Relaxed structures: amorphous SiO2/HfO2 with an oxide layer of 50% P and 50% Sn

Each slab has the added oxide between SiO2 below and HfO2 above. Learned potentials melted, quenched and relaxed it. DFT then relaxed only its middle, for up to 12 steps.

A slab (Hf24O114P4Si24Sn4), relaxed in r2SCAN:
170
Lattice="10.5 0 0 0 10.5 0 0 0 30" pbc="T T F"
O 3.78 10.468 5.227
O 1.109 0.936 5.306
O 9.047 0.356 5.516
O 6.567 9.819 5.486
O 8.426 7.992 5.644
Si 2.573 0.771 5.986
Si 8.095 9.594 6.018
Si 10.237 1.318 6.14
O 6.473 6.124 6.142
O 10.096 2.97 6.151
Si 5.128 10.182 6.151
O 3.135 2.263 6.325
O 8.878 5.301 6.39
Si 7.968 6.648 6.5
O 5.051 3.951 6.67
O 5.435 1.147 6.833
O 4.681 8.892 7.036
Si 4.541 2.48 7.121
Si 9.962 4.317 7.113
Si 5.628 5.337 7.293
O 0.673 5.413 7.392
O 2.347 10.496 7.422
O 8.275 9.634 7.63
O 10.433 0.871 7.695
O 2.32 7.533 7.811
O 4.578 6.407 7.901
Si 3.906 7.888 8.05
O 7.896 7.128 8.069
Si 0.96 6.769 8.286
O 10.276 7.886 8.274
Si 1.273 0.52 8.526
O 6.603 4.826 8.492
O 9.624 3.639 8.56
Si 8.754 8.41 8.582
O 4.354 2.448 8.727
O 1.887 1.831 9.276
O 4.38 8.427 9.489
O 0.886 10.057 9.749
Si 3.135 2.729 9.758
O 2.615 4.264 9.821
O 1.079 6.343 9.835
O 8.104 1.835 9.977
Si 8.944 3.284 10.014
Si 6.633 5.23 10.092
O 8.505 8.54 10.128
O 6.357 6.848 10.354
O 6.359 9.862 10.362
O 8.091 4.6 10.497
Si 5.622 8.353 10.537
Si 2.115 5.499 10.729
Si 7.227 0.719 10.884
O 5.594 4.289 10.941
O 3.766 2.407 11.204
O 10.109 3.161 11.17
O 3.333 6.42 11.215
Si 1.154 9.726 11.322
O 2.537 8.95 11.382
Si 8.855 8.956 11.628
O 6.219 1.682 11.675
Si 5.191 2.956 11.804
O 10.428 8.764 11.76
O 8.34 10.478 11.84
O 4.95 8.286 12.025
O 1.293 5.078 12.077
Si 3.396 7.793 12.105
O 1.094 0.437 12.366
Si 0.398 3.765 12.452
O 8.075 7.899 12.661
O 1.407 2.77 13.177
O 5.065 3.26 13.366
O 9.781 4.354 13.54
O 2.722 7.497 13.523
O 3.365 0.877 13.599
Si 1.806 1.243 13.591
O 10.072 7.507 13.965
P 8.592 7.688 14.135
Sn 4.89 1.651 14.617
O 0.037 4.943 14.568
Hf 1.341 6.549 14.55
O 8.051 6.388 14.865
O 8.082 8.891 14.941
O 1.186 0.932 15.063
O 2.698 5.15 15.198
O 3.397 2.709 15.76
O 1.069 7.807 15.991
P 2.803 4.088 16.257
P 7.692 6.281 16.453
O 6.198 6.79 16.575
O 1.4 3.591 16.745
Sn 1.803 1.594 16.837
Sn 7.041 9.092 16.768
O 8.173 0.17 16.944
O 8.225 4.922 16.932
O 8.462 7.488 17.233
O 3.123 0.14 17.314
O 3.378 7.743 17.287
O 3.678 4.54 17.407
Hf 1.823 8.915 17.363
O 0.514 0.327 17.737
O 7.748 2.427 18.207
Hf 9.153 0.686 18.546
O 5.563 9.216 18.707
Hf 9.01 4.19 18.839
O 0.414 8.55 18.825
O 2.669 2.29 18.869
O 10.23 2.512 18.886
O 10.409 5.728 18.859
O 5.254 5.792 18.983
Sn 4.195 7.53 19.012
O 5.341 2.296 19.16
O 8.327 9.396 19.216
Hf 3.796 0.539 19.34
Hf 9.118 7.516 19.345
Hf 3.797 4.242 19.426
O 8.004 5.817 19.398
P 6.845 2.343 19.492
O 2.874 9.111 19.521
O 2.79 6.151 19.709
O 7.364 1.017 20.099
O 7.343 3.61 20.22
Hf 1.079 2.309 20.417
Hf 1.035 5.653 20.523
Hf 1.107 9.443 20.546
Hf 6.584 9.398 20.508
Hf 6.407 5.837 20.593
O 10.251 0.464 20.721
O 2.272 0.659 20.706
O 2.2 3.963 20.681
O 7.628 7.661 20.835
O 4.979 0.197 20.927
O 10.17 4.073 20.91
O 5.104 7.624 20.891
O 4.953 4.321 21.024
O 10.494 7.527 20.997
O 0.944 2.302 22.62
O 6.197 2.302 22.626
O 0.947 5.798 22.618
O 6.196 5.803 22.627
O 0.946 9.299 22.62
O 6.199 9.299 22.625
O 3.671 2.305 22.822
O 8.917 2.303 22.814
O 3.67 5.806 22.821
O 8.919 5.806 22.813
O 3.669 9.306 22.822
O 8.921 9.303 22.814
Hf 4.785 0.555 23.113
Hf 10.034 0.555 23.102
Hf 4.785 4.056 23.111
Hf 10.034 4.054 23.1
Hf 4.783 7.557 23.112
Hf 10.035 7.554 23.101
Hf 2.198 2.303 24.206
Hf 7.451 2.301 24.208
Hf 2.197 5.802 24.207
Hf 7.452 5.804 24.208
Hf 2.196 9.303 24.208
Hf 7.453 9.3 24.208
O 0.905 0.553 24.575
O 3.345 0.554 24.637
O 6.159 0.553 24.583
O 8.6 0.552 24.63
O 0.904 4.054 24.574
O 3.346 4.054 24.634
O 6.158 4.056 24.583
O 8.598 4.054 24.627
O 0.904 7.554 24.575
O 3.343 7.554 24.635
O 6.157 7.558 24.582
O 8.601 7.552 24.631

A slab (Hf24O114P4Si24Sn4), relaxed in r2SCAN:
170
Lattice="10.5 0 0 0 10.5 0 0 0 30" pbc="T T F"
O 0.8 4.905 5.303
O 2.121 7.28 5.287
O 0.813 2.128 5.648
O 3.674 9.359 5.592
O 4.831 1.484 5.696
O 10.127 7.461 5.658
O 3.021 3.514 5.764
Si 0.868 6.426 5.871
O 6.137 9.443 5.927
Si 1.425 3.586 6.051
O 0.05 10.174 6.061
Si 4.831 10.38 6.17
Si 3.241 7.932 6.259
O 5.405 4.219 6.437
O 4.287 6.705 6.443
Si 4.372 2.923 6.452
Si 9.913 8.779 6.611
O 6.742 6.724 6.679
Si 0.687 0.964 6.798
O 8.355 8.876 6.841
Si 6.857 8.357 6.923
Si 5.452 5.758 7.05
O 2.126 0.716 7.541
O 1.055 6.288 7.489
O 1.073 3.748 7.627
O 2.691 8.242 7.776
O 4.603 10.493 7.763
O 10.264 1.556 8.022
O 4.023 2.496 7.995
O 0.096 8.623 8.074
Si 3.498 0.993 8.393
Si 1.317 7.613 8.379
O 6.269 8.581 8.409
O 5.309 5.519 8.657
Si 0.381 2.865 8.781
O 9.644 3.795 9.329
Si 5.682 7.203 9.339
O 1.675 7.291 9.879
O 3.547 0.658 9.984
O 1.26 2.482 10.114
O 4.297 7.495 10.164
O 6.862 6.967 10.408
O 3.212 5.057 10.464
Si 2.994 6.655 10.662
O 4.793 2.7 10.817
Si 9.526 4.457 10.808
O 10.41 5.829 10.802
Si 4.48 1.143 11.248
O 8.04 4.826 11.278
O 0.021 0.609 11.393
Si 4.228 4.12 11.364
O 5.724 0.137 11.568
Si 0.575 2.119 11.595
O 5.47 5.083 11.615
Si 6.86 5.844 11.591
O 10.362 8.44 11.65
O 9.968 3.284 11.836
Si 0.579 6.977 11.754
O 8.168 10.15 11.963
O 2.227 6.939 12.073
Si 9.754 9.893 12.159
O 3.713 1.177 12.667
O 3.486 3.823 12.758
Si 6.78 10.312 12.801
O 1.459 2.226 12.938
O 6.941 6.509 13.051
O 0.09 6.292 13.164
Si 2.996 2.428 13.438
O 6.689 8.945 13.699
O 9.983 10.043 13.736
O 6.601 0.991 13.924
O 4.527 7.655 13.968
Si 6.192 7.462 14.119
O 2.399 8.938 14.302
P 10.435 6.31 14.674
O 9.444 5.209 14.929
O 3.359 2.477 14.993
P 3.73 8.548 14.99
O 9.936 7.687 15.127
Sn 0.582 9.444 15.172
O 1.302 6.059 15.349
O 4.564 9.773 15.349
O 1.14 0.847 15.469
O 9.548 2.274 15.459
O 6.387 6.778 15.557
Sn 8.281 3.712 15.706
Sn 5.856 0.801 15.775
O 6.468 3.404 15.799
O 3.443 7.694 16.226
P 0.303 1.844 16.288
O 1.162 3.063 16.575
O 7.351 0.254 16.882
O 4.127 4.806 16.92
Hf 3.191 2.882 16.989
O 0.961 8.91 17.018
Hf 5.983 5.444 17.062
Sn 1.666 7.049 17.059
O 4.616 1.386 17.19
O 8.088 5.147 17.244
O 10.305 1.125 17.532
O 10.374 6.158 17.614
P 9.23 5.473 18.321
O 2.464 1.371 18.463
O 5.643 6.567 18.635
O 2.632 6.703 18.673
O 5.687 9.264 18.716
O 2.629 3.891 18.77
O 5.681 3.994 18.779
O 9.585 4.07 18.763
Hf 7.587 10.338 18.821
O 9.468 9.288 18.878
Hf 0.723 10.496 19.012
Hf 4.173 0.217 19.12
O 2.459 9.414 19.085
Hf 4.036 5.278 19.247
O 8.574 6.362 19.369
O 6.12 1.081 19.51
O 8.634 1.275 19.67
O 0.639 1.461 20.341
Hf 5.676 7.994 20.261
Hf 2.275 2.698 20.361
Hf 5.832 2.831 20.393
Hf 9.477 2.864 20.428
O 0.641 6.869 20.38
Hf 2.343 7.885 20.437
Hf 9.522 7.975 20.4
O 3.988 1.578 20.571
O 4.065 6.742 20.703
O 7.545 8.881 20.679
O 7.633 3.71 20.896
O 0.697 3.933 20.944
O 4.128 4.059 20.902
O 0.617 9.298 20.869
O 4.229 9.309 20.854
O 2.382 2.788 22.525
O 5.88 2.79 22.527
O 9.381 2.784 22.529
O 2.382 8.036 22.541
O 5.88 8.037 22.541
O 9.381 8.033 22.539
O 2.382 0.062 22.728
O 5.885 0.062 22.73
O 9.382 0.057 22.733
O 2.381 5.314 22.726
O 5.887 5.314 22.73
O 9.384 5.312 22.726
Hf 0.632 4.199 23.011
Hf 4.133 4.202 23.011
Hf 7.634 4.2 23.014
Hf 0.633 9.448 23.024
Hf 4.132 9.449 23.024
Hf 7.631 9.447 23.026
Hf 2.383 1.538 24.11
Hf 5.883 1.538 24.111
Hf 9.383 1.533 24.113
Hf 2.383 6.781 24.12
Hf 5.884 6.783 24.122
Hf 9.384 6.78 24.12
O 0.633 0.39 24.543
O 4.133 0.391 24.541
O 7.633 0.389 24.546
O 0.635 2.828 24.482
O 4.129 2.83 24.482
O 7.628 2.827 24.483
O 0.632 5.634 24.542
O 4.133 5.635 24.54
O 7.638 5.634 24.544
O 0.633 8.075 24.496
O 4.131 8.075 24.496
O 7.628 8.074 24.497

A slab (Hf24O114P4Si24Sn4), relaxed in r2SCAN:
170
Lattice="10.5 0 0 0 10.5 0 0 0 30" pbc="T T F"
O 8.537 1.519 5.322
O 7.318 6.586 5.423
O 7.627 9.33 5.358
O 8.149 4.062 5.596
O 9.685 7.836 5.554
O 0.241 3.421 5.664
O 1.026 5.926 5.828
Si 9.214 2.897 5.981
O 5.529 4.662 5.968
Si 8.112 7.9 5.988
Si 7.677 0.293 6.052
O 2.837 4.144 6.216
Si 7.079 5.138 6.158
Si 0.442 7.311 6.406
O 6.146 0.677 6.486
Si 1.261 4.443 6.465
O 1.574 8.473 6.672
Si 4.309 4.074 6.894
O 4.557 2.524 7.206
O 8.451 0.153 7.47
O 9.367 2.627 7.579
O 7.882 7.853 7.609
O 7.405 5.312 7.75
Si 5.653 1.527 7.805
O 10.353 6.924 7.857
O 3.285 7.091 7.97
O 0.984 4.418 8.085
Si 2.449 8.462 8.056
Si 8.473 1.536 8.338
O 4.376 4.827 8.329
O 7.002 2.208 8.408
O 3.362 9.729 8.404
Si 7.291 6.694 8.598
O 5.745 7.101 8.746
Si 4.351 6.326 8.905
O 5.264 0.637 9.05
Si 0.11 7.533 9.349
O 1.5 8.356 9.355
Si 0.545 4.586 9.621
O 9.089 0.929 9.741
Si 3.989 10.443 9.682
O 9.579 8.683 9.828
O 8.014 6.574 10.018
O 0.359 6.136 10.134
O 9.713 3.821 10.21
O 3.074 1.053 10.439
O 1.778 3.914 10.437
O 3.893 6.306 10.474
Si 9.139 10.047 10.6
O 4.481 9.35 10.761
O 7.653 9.757 11.206
O 6.544 4.995 11.427
O 5.112 2.228 11.526
Si 7.706 6.114 11.553
Si 9.396 3.846 11.83
Si 3.656 1.605 11.871
O 10.169 10.186 11.873
Si 3.52 6.335 12.04
Si 1.774 3.954 12.053
O 8.974 5.373 12.225
O 8.236 2.814 12.287
O 2.157 5.511 12.394
Si 4.325 9.303 12.375
Sn 6.352 3.363 12.529
O 7.421 7.427 12.452
O 2.77 2.776 12.572
O 0.299 3.596 12.621
O 3.549 7.871 12.619
Si 7.31 9.043 12.625
O 3.608 0.227 12.803
O 4.572 5.423 12.934
O 5.783 9.311 13.075
Si 10.011 9.765 13.436
O 8.381 9.669 13.701
O 0.035 8.262 13.799
O 5.587 2.226 14.124
O 0.43 0.34 14.309
O 6.478 4.375 14.568
Sn 4.419 5.139 14.835
O 2.446 4.45 14.997
O 2.18 7.125 15.137
O 3.452 9.3 15.148
P 6.05 3.01 15.39
O 4.647 7.032 15.414
Sn 0.144 7.566 15.624
P 3.371 7.868 15.705
Sn 1.808 10.451 15.656
O 4.794 3.684 16.139
O 0.4 5.599 16.108
O 0.701 3.175 16.241
P 1.525 4.584 16.189
O 6.915 2.287 16.321
O 8.923 7.66 16.603
O 0.845 9.098 16.657
O 2.793 0.987 16.97
O 8.866 3.98 16.967
O 9.647 1.475 17.236
P 9.946 2.958 17.186
O 3.257 7.94 17.228
O 2.322 4.689 17.487
Hf 8.404 7.873 18.438
O 7.362 9.742 18.524
O 10.421 3.345 18.637
O 7.179 6.109 18.552
Hf 3.651 0.947 18.756
O 4.862 2.704 18.818
O 4.791 9.714 18.781
O 9.733 6.266 18.919
O 9.805 9.458 18.931
Hf 8.616 0.7 18.962
Hf 8.463 4.589 19
O 7.806 2.619 19.086
O 4.322 6.168 19.061
Hf 3.499 4.255 19.181
Hf 3.494 8.159 19.155
O 2.418 2.37 19.56
O 2.378 10.037 19.56
O 1.742 7.668 19.963
O 1.872 4.694 20.338
Hf 5.976 6.215 20.306
O 7.151 7.902 20.338
Hf 6.122 9.672 20.335
Hf 6.18 2.608 20.394
Hf 0.754 2.888 20.441
Hf 0.481 6.207 20.449
Hf 0.631 9.496 20.362
O 7.11 4.519 20.547
O 7.345 0.779 20.619
O 10.236 1.005 20.567
O 4.754 0.946 20.793
O 4.645 4.334 20.872
O 9.822 4.41 20.853
O 4.653 8.016 20.858
O 9.953 7.915 21
O 0.601 2.678 22.525
O 5.849 2.683 22.504
O 0.6 6.183 22.528
O 5.847 6.187 22.507
O 0.601 9.685 22.526
O 5.846 9.694 22.503
O 3.32 2.685 22.708
O 8.574 2.68 22.712
O 3.317 6.187 22.705
O 8.574 6.184 22.715
O 3.317 9.686 22.706
O 8.574 9.683 22.71
Hf 4.437 0.936 22.987
Hf 9.692 0.932 23.007
Hf 4.436 4.436 22.988
Hf 9.689 4.432 23.01
Hf 4.434 7.938 22.986
Hf 9.69 7.934 23.009
Hf 1.856 2.683 24.107
Hf 7.097 2.681 24.093
Hf 1.856 6.184 24.107
Hf 7.097 6.185 24.094
Hf 1.856 9.684 24.108
Hf 7.097 9.685 24.092
O 0.561 0.936 24.484
O 3.005 0.933 24.524
O 5.805 0.941 24.464
O 8.247 0.931 24.526
O 0.559 4.434 24.484
O 3.003 4.436 24.522
O 5.804 4.438 24.461
O 8.243 4.431 24.525
O 0.56 7.936 24.484
O 3.004 7.934 24.523
O 5.804 7.943 24.457
O 8.244 7.935 24.527

A slab (Hf24O114P4Si24Sn4), relaxed in r2SCAN:
170
Lattice="10.5 0 0 0 10.5 0 0 0 30" pbc="T T F"
O 0.289 7.352 5.364
O 8.168 8.371 5.362
O 7.539 0.433 5.522
O 5.524 9.154 5.494
O 8.546 5.795 5.572
O 2.95 8.216 5.569
O 7.878 3.098 5.898
Si 9.219 7.242 5.897
Si 7.068 9.426 5.964
O 3.415 0.221 6.224
Si 4.06 9.236 6.223
O 9.895 1.526 6.291
O 10.325 4.081 6.269
Si 1.636 7.568 6.29
Si 8.265 1.59 6.399
O 1.94 2.366 6.417
Si 8.732 4.411 6.39
Si 0.412 2.685 6.834
O 2.099 6.208 7.063
Si 2.875 1.327 7.268
O 9.375 7.399 7.514
O 1.203 8.597 7.48
O 7.112 9.356 7.596
O 4.313 8.902 7.774
O 4.19 2.051 7.914
O 8.316 4.594 7.934
O 7.849 1.303 7.978
O 9.588 9.929 8.228
Si 10.303 8.498 8.277
O 1.874 0.763 8.458
O 0.317 2.795 8.463
O 5.764 4.244 8.463
O 3.12 4.274 8.488
Si 2.657 5.803 8.538
Si 8.041 10.284 8.563
Si 4.426 3.384 8.817
Si 7.146 4.903 8.974
O 3.954 6.67 8.993
Si 4.201 8.255 9.244
O 6.943 6.462 9.322
Si 0.967 1.698 9.481
O 1.375 5.851 9.494
O 0.011 8.077 9.818
O 5.527 8.381 10.149
O 7.713 10.245 10.125
O 3.015 8.84 10.174
O 0.11 0.609 10.332
O 4.507 2.891 10.358
O 7.654 4.306 10.35
Si 0.609 6.765 10.557
O 1.478 2.655 10.742
Si 6.51 7.214 10.696
O 9.876 5.966 11.204
O 7.758 7.955 11.41
O 9.438 2.929 11.569
Si 7.94 3.477 11.648
Si 7.884 9.56 11.591
O 6.738 2.442 11.739
O 1.684 7.151 11.7
Si 2.567 8.533 11.721
Si 5.101 2.595 11.826
O 5.832 6.237 11.797
Si 0.231 0.073 11.873
Si 0.502 2.754 12.054
O 1.514 9.677 12.119
O 9.34 9.853 12.223
O 4.651 1.171 12.46
O 6.743 10.049 12.588
O 0.496 1.355 12.845
O 4.71 3.799 12.834
O 3.757 8.462 12.772
O 0.782 4.01 13.042
O 7.97 4.514 12.989
Sn 9.833 5.307 13.002
Si 5.722 0.43 13.475
Sn 5.626 5.364 13.525
O 6.57 1.594 14.199
O 10.069 6.787 14.22
O 1.858 7.878 14.485
O 5.019 10.012 14.584
O 4.648 6.614 14.735
Hf 3.799 8.506 14.791
P 0.766 7.105 15.186
O 6.154 4.608 15.307
O 8.786 2.154 15.739
Sn 6.803 2.759 15.687
O 1.309 5.79 15.731
O 0.176 7.968 16.258
O 2.322 1.83 16.383
O 2.86 9.859 16.401
O 3.492 4.434 16.62
O 6.765 6.998 16.647
O 10.492 3.672 16.923
Hf 4.835 6.029 16.865
O 4.285 7.95 16.87
P 2.02 0.482 17.027
O 5.555 2.238 17.064
P 9.272 2.805 17.054
O 0.601 0.038 17.277
O 8.003 3.766 17.254
O 8.524 8.683 17.513
Sn 3.765 2.759 17.634
Hf 1.55 4.956 17.587
P 7.564 7.56 17.814
Hf 0.09 8.633 18.144
O 9.307 1.822 18.22
O 3.085 6.128 18.343
O 8.406 6.338 18.384
Hf 3.944 9.271 18.389
O 2.751 0.639 18.454
O 0.537 6.46 18.53
O 5.709 5.426 18.652
O 5.447 10.468 18.68
O 2.04 3.313 18.806
O 6.594 7.97 18.953
O 1.966 8.659 18.988
Hf 7.455 4.46 19.093
O 4.346 2.594 19.549
O 7.072 2.735 19.844
O 9.299 4.049 19.856
O 9.79 8.311 19.923
O 4.175 8.155 20.049
Hf 2.396 6.913 20.065
Hf 5.78 1.183 20.16
Hf 9.547 6.429 20.214
Hf 2.441 1.836 20.278
Hf 9.123 2.002 20.281
Hf 5.616 6.784 20.321
O 0.534 1.185 20.558
O 7.7 0.563 20.785
O 3.991 5.743 20.826
O 7.494 5.832 20.752
O 3.912 0.52 20.853
O 0.813 5.805 20.873
O 2.326 1.781 22.428
O 5.823 1.778 22.427
O 9.326 1.776 22.427
O 2.319 7.029 22.423
O 5.825 7.026 22.425
O 9.328 7.026 22.425
O 2.324 4.503 22.618
O 5.826 4.501 22.619
O 9.325 4.498 22.614
O 2.326 9.755 22.619
O 5.825 9.751 22.617
O 9.325 9.75 22.616
Hf 0.576 0.371 22.91
Hf 4.076 0.371 22.911
Hf 7.576 0.368 22.909
Hf 0.574 5.62 22.907
Hf 4.075 5.618 22.906
Hf 7.577 5.617 22.907
Hf 2.324 3.035 24.011
Hf 5.825 3.033 24.01
Hf 9.325 3.034 24.009
Hf 2.323 8.283 24.007
Hf 5.824 8.283 24.007
Hf 9.325 8.283 24.008
O 0.575 1.743 24.382
O 4.076 1.744 24.384
O 7.574 1.742 24.379
O 0.573 4.185 24.436
O 4.074 4.185 24.436
O 7.576 4.184 24.437
O 0.574 6.992 24.381
O 4.071 6.993 24.374
O 7.577 6.992 24.377
O 0.574 9.434 24.437
O 4.075 9.433 24.436
O 7.574 9.433 24.436

A slab (Hf24O114P4Si24Sn4), relaxed in r2SCAN:
170
Lattice="10.5 0 0 0 10.5 0 0 0 30" pbc="T T F"
O 8.62 4.161 5.243
O 5.714 4.137 5.435
O 0.747 5.16 5.401
O 2.702 7.331 5.528
O 5.277 7.773 5.714
O 3.892 2.138 5.863
Si 7.195 4.681 5.913
O 7.341 6.293 5.852
O 3.81 9.864 6.04
Si 10.064 4.243 6.062
Si 2.022 5.938 6.117
O 3.202 4.806 6.151
Si 4.367 3.67 6.285
Si 3.845 8.242 6.282
O 0.061 2.708 6.411
O 7.486 8.92 6.5
Si 6.628 7.547 6.568
O 9.301 0.423 6.681
Si 3.911 0.792 6.821
Si 8.727 9.537 7.332
O 9.757 8.275 7.414
Si 9.943 1.676 7.536
O 7.202 4.192 7.451
O 9.688 4.899 7.514
O 1.394 6.51 7.5
O 2.667 0.768 7.831
O 5.21 1.019 7.816
O 4.679 3.568 7.875
O 3.847 7.892 7.886
O 6.277 7.185 8.135
Si 0.535 7.675 8.22
Si 8.517 4.153 8.371
O 8.979 2.593 8.487
O 1.433 8.998 8.464
O 0.371 0.977 8.667
Si 5.148 2.332 8.803
O 8.257 10.079 8.782
Si 1.675 0.043 8.868
Si 4.896 7.31 8.993
O 6.549 2.588 9.582
O 10.478 7.083 9.617
O 8.269 4.999 9.675
O 4.286 5.95 9.661
O 4.049 2.24 9.982
O 4.995 8.376 10.204
O 2.258 0.102 10.344
Si 8.369 9.959 10.428
O 1.814 5.644 10.794
O 7.735 8.537 10.925
Si 3.414 5.682 11.028
Si 0.46 6.489 11.041
O 7.651 0.759 11.09
Si 7.021 2.253 11.111
O 9.851 9.892 11.134
Si 8.372 4.947 11.269
Si 4.174 2.693 11.539
O 8.049 3.402 11.665
O 3.871 4.277 11.684
O 9.847 5.483 11.673
O 7.269 6.021 11.796
Si 4.529 8.309 11.773
Si 2.689 0.248 11.889
O 5.686 2.345 12.028
O 3.637 6.977 11.979
O 0.655 7.768 12.029
Si 7.253 7.596 12.15
O 3.887 9.711 12.171
O 3.106 1.752 12.302
Si 0.223 9.287 12.375
O 5.841 8.105 12.677
O 1.411 10.289 12.73
O 8.237 7.715 13.443
O 10.015 9.291 13.868
P 8.674 8.807 14.449
O 7.726 9.919 14.647
O 5.517 0.785 14.994
O 3.181 8.777 15.194
O 8.899 7.95 15.734
O 4.974 5.371 15.754
O 5.656 7.89 15.777
O 0.818 7.19 15.975
Sn 4.707 9.81 15.987
Sn 7.201 1.063 16.099
O 3.299 2.463 16.4
O 6.636 2.937 16.512
O 0.786 3.178 16.615
P 5.272 6.659 16.576
O 9.06 0.865 16.7
Sn 4.857 3.634 16.846
P 10.104 7.699 16.754
Sn 2.295 8.331 16.901
P 2.114 3.148 17.228
O 0.021 9.065 17.304
O 3.989 6.97 17.431
O 3.174 10.127 17.377
O 6.241 10.326 17.36
O 2.847 4.528 17.508
O 6.428 6.27 17.506
O 9.566 6.693 17.737
Hf 9.718 0.463 18.528
O 2.103 2.361 18.613
O 1.883 7.528 18.696
O 4.995 4.154 18.833
O 8.013 1.541 19.018
O 4.844 1.568 19.065
O 8.325 4.255 19.106
O 8.352 9.572 19.094
Hf 3.112 0.442 19.329
Hf 6.615 5.413 19.336
Hf 3.088 5.824 19.303
O 4.71 9.535 19.328
O 1.185 10.226 19.266
Hf 6.45 0.242 19.424
O 1.194 4.864 19.423
Hf 9.83 5.611 19.516
O 5.039 6.548 19.921
O 10.215 1.972 20.079
O 7.935 6.663 20.088
Hf 8.314 2.833 20.582
Hf 4.804 2.906 20.637
Hf 1.347 3.131 20.573
O 10.269 7.229 20.578
Hf 1.29 8.572 20.555
Hf 8.508 8.446 20.735
Hf 4.584 8.252 20.792
O 2.982 1.862 20.89
O 3.2 4.404 20.942
O 2.83 7.158 20.886
O 6.51 1.707 20.973
O 6.504 4.279 21.079
O 6.578 9.328 21.083
O 3.012 9.688 21.127
O 9.953 4.294 21.163
O 10.068 9.655 21.218
O 1.296 3.186 22.788
O 4.795 3.192 22.785
O 8.303 3.186 22.788
O 1.299 8.435 22.796
O 4.798 8.44 22.793
O 8.307 8.435 22.796
O 1.295 0.464 22.991
O 4.797 0.466 22.985
O 8.299 0.462 22.989
O 1.298 5.714 22.988
O 4.799 5.718 22.981
O 8.3 5.715 22.985
Hf 3.048 4.604 23.269
Hf 6.548 4.605 23.268
Hf 10.049 4.601 23.273
Hf 10.049 9.85 23.282
Hf 3.045 9.852 23.278
Hf 6.547 9.853 23.277
Hf 1.296 1.941 24.376
Hf 4.796 1.941 24.37
Hf 8.297 1.939 24.374
Hf 1.299 7.187 24.38
Hf 4.8 7.188 24.375
Hf 8.302 7.186 24.379
O 3.046 3.236 24.744
O 6.545 3.235 24.74
O 10.046 3.235 24.749
O 6.55 8.484 24.749
O 3.047 0.795 24.8
O 6.545 0.795 24.798
O 10.045 0.793 24.804
O 3.052 6.041 24.797
O 6.549 6.042 24.796
O 10.048 6.04 24.801
O 3.047 8.484 24.752
O 10.052 8.482 24.758
